Relaxed crystal structures

RbMnO4 (Pnma), relaxed in r2SCAN:
{"group": "Pnma", "cell": {"a": 9.564, "b": 5.623, "c": 7.627}, "sites": [["Rb", "4c", 0.1896, 0.25, 0.1521], ["Mn", "4c", 0.0486, 0.25, 0.7052], ["O", "4c", 0.1472, 0.25, 0.537], ["O", "4c", 0.3881, 0.25, 0.8511], ["O", "8d", 0.0799, 0.0186, 0.8204]]}

Ca2MnO3 (Fddd), relaxed in r2SCAN:
{"group": "Fddd", "origin": 2, "cell": {"a": 6.594, "b": 9.331, "c": 19.855}, "sites": [["Mn", "16g", 0.125, 0.125, 0.708], ["Ca", "16g", 0.125, 0.125, 0.0406], ["Ca", "16g", 0.125, 0.125, 0.8735], ["O", "16e", 0.8661, 0.125, 0.125], ["O", "32h", 0.6292, 0.3697, 0.0396]]}

Lu2MnO4 (Fd-3m), relaxed in r2SCAN:
{"group": "Fd-3m", "origin": 2, "cell": {"a": 9.188}, "sites": [["Mn", "8a", 0.125, 0.125, 0.125], ["Lu", "16d", 0.5, 0.5, 0.5], ["O", "32e", 0.2585, 0.2585, 0.2585]]}

NaMnO4 (I41/a), relaxed in r2SCAN:
{"group": "I4_1/a", "origin": 2, "cell": {"a": 5.071, "c": 12.028}, "sites": [["Mn", "4a", 0, 0.25, 0.125], ["Na", "4b", 0, 0.25, 0.625], ["O", "16f", 0.1117, 0.0155, 0.2002]]}

RbMnO2 (P-62c), relaxed in r2SCAN:
{"group": "P-62c", "cell": {"a": 10.058, "c": 5.926}, "sites": [["Mn", "6h", 0.5015, 0.1239, 0.25], ["O", "6h", 0.8235, 0.5329, 0.25], ["O", "6g", 0.4082, 0, 0], ["Rb", "6h", 0.6035, 0.8493, 0.25]]}
